Relaxed structures: I41/amd Sn(100) on Pm-3m SrTl(110)

5 cells of Sn(100) on 4 of SrTl(110), with [010] along [1-10]; the film is strained by +1.3% and −2.3% in the plane and +0.6% along its normal. The learned potential PET-MAD placed the film on the substrate, for up to three pairs of terminations. DFT then relaxed up to 6 Å on each side of the interface, with the rest of the substrate held and the rest of the film rigid, and the same atoms of each slab alone.

The interface (Sn40Sr20Tl20), relaxed in r2SCAN+rVV10:
80
Lattice="0 5.7036 0 -16.1321 0 0 0 0 38.4" pbc="T T F"
Sr -12.101 0.01 7.62
Sr -8.067 0.01 7.62
Sr -4.035 0.01 7.62
Sr -0.001 0.01 7.62
Tl -14.118 2.868 7.831
Tl -10.085 2.868 7.831
Tl -6.052 2.868 7.831
Tl -2.019 2.868 7.831
Tl -14.113 0.003 10.441
Tl -10.08 0.003 10.441
Tl -6.047 0.003 10.441
Tl -2.014 0.003 10.441
Sr -12.101 2.852 10.614
Sr -8.068 2.852 10.614
Sr -4.035 2.852 10.614
Sr -0.002 2.852 10.614
Sr -12.099 0 13.417
Sr -8.066 0 13.417
Sr -4.033 0 13.417
Sr 0 0 13.417
Tl -14.116 2.852 13.417
Tl -10.083 2.852 13.417
Tl -6.05 2.852 13.417
Tl -2.017 2.852 13.417
Sr -12.102 2.801 16.243
Sr -0.002 2.839 16.239
Sr -4.029 2.861 16.249
Tl -2.013 0.014 16.285
Sr -8.07 2.822 16.253
Tl -10.085 5.638 16.294
Tl -14.121 5.657 16.283
Tl -6.051 5.702 16.299
Tl -14.121 2.807 19.01
Tl -10.103 2.781 19.043
Tl -6.042 2.861 19.037
Tl -2.011 2.884 19.033
Sr -4.019 0.046 19.176
Sr -12.113 5.619 19.171
Sr -8.075 5.665 19.197
Sr -0.002 5.702 19.18
Sn -5.566 1.334 21.913
Sn -2.201 1.28 21.881
Sn -13.678 4.298 21.892
Sn -10.313 4.371 21.883
Sn -15.06 1.5 21.953
Sn -8.758 1.571 22.023
Sn -11.895 1.66 22.014
Sn -3.912 3.985 22.021
Sn -7.062 4.148 21.985
Sn -0.761 4.059 21.977
Sn -2.099 1.342 24.853
Sn -14.99 1.398 24.894
Sn -11.771 1.427 24.919
Sn -8.554 1.397 24.924
Sn -5.337 1.353 24.869
Sn -4.064 4.225 24.923
Sn -0.85 4.232 24.907
Sn -13.75 4.29 24.865
Sn -10.506 4.305 24.855
Sn -7.281 4.262 24.909
Sn -15.417 1.39 27.862
Sn -12.191 1.39 27.862
Sn -8.964 1.39 27.862
Sn -5.738 1.39 27.862
Sn -2.511 1.39 27.862
Sn -13.332 4.241 27.864
Sn -10.106 4.241 27.864
Sn -6.879 4.241 27.864
Sn -3.653 4.241 27.864
Sn -0.426 4.241 27.864
Sn -15.027 1.394 30.822
Sn -11.801 1.394 30.822
Sn -8.575 1.394 30.822
Sn -5.348 1.394 30.822
Sn -2.122 1.394 30.822
Sn -13.72 4.244 30.823
Sn -10.493 4.244 30.823
Sn -7.267 4.244 30.823
Sn -4.04 4.244 30.823
Sn -0.814 4.244 30.823

The strained slab of I41/amd Sn(100) alone (Sn40), relaxed in r2SCAN+rVV10:
40
Lattice="0 5.7036 0 -16.1321 0 0 0 0 22.4" pbc="T T F"
Sn -15.063 1.398 6.79
Sn -11.836 1.398 6.79
Sn -8.61 1.398 6.79
Sn -5.384 1.398 6.79
Sn -2.157 1.398 6.789
Sn -13.707 4.25 6.793
Sn -10.48 4.25 6.793
Sn -7.254 4.25 6.793
Sn -4.027 4.25 6.794
Sn -0.801 4.25 6.793
Sn -15.031 1.398 9.711
Sn -11.804 1.398 9.71
Sn -8.578 1.398 9.71
Sn -5.352 1.398 9.71
Sn -2.125 1.398 9.71
Sn -13.734 4.251 9.713
Sn -10.508 4.251 9.712
Sn -7.282 4.251 9.712
Sn -4.055 4.251 9.713
Sn -0.829 4.251 9.713
Sn -15.422 1.395 12.677
Sn -12.196 1.395 12.677
Sn -8.97 1.395 12.677
Sn -5.743 1.395 12.677
Sn -2.517 1.395 12.677
Sn -13.337 4.246 12.678
Sn -10.111 4.246 12.678
Sn -6.885 4.246 12.678
Sn -3.658 4.246 12.678
Sn -0.432 4.246 12.678
Sn -15.033 1.399 15.636
Sn -11.806 1.399 15.636
Sn -8.58 1.399 15.636
Sn -5.354 1.399 15.636
Sn -2.127 1.399 15.636
Sn -13.725 4.25 15.638
Sn -10.498 4.25 15.638
Sn -7.272 4.25 15.638
Sn -4.046 4.25 15.638
Sn -0.819 4.25 15.638
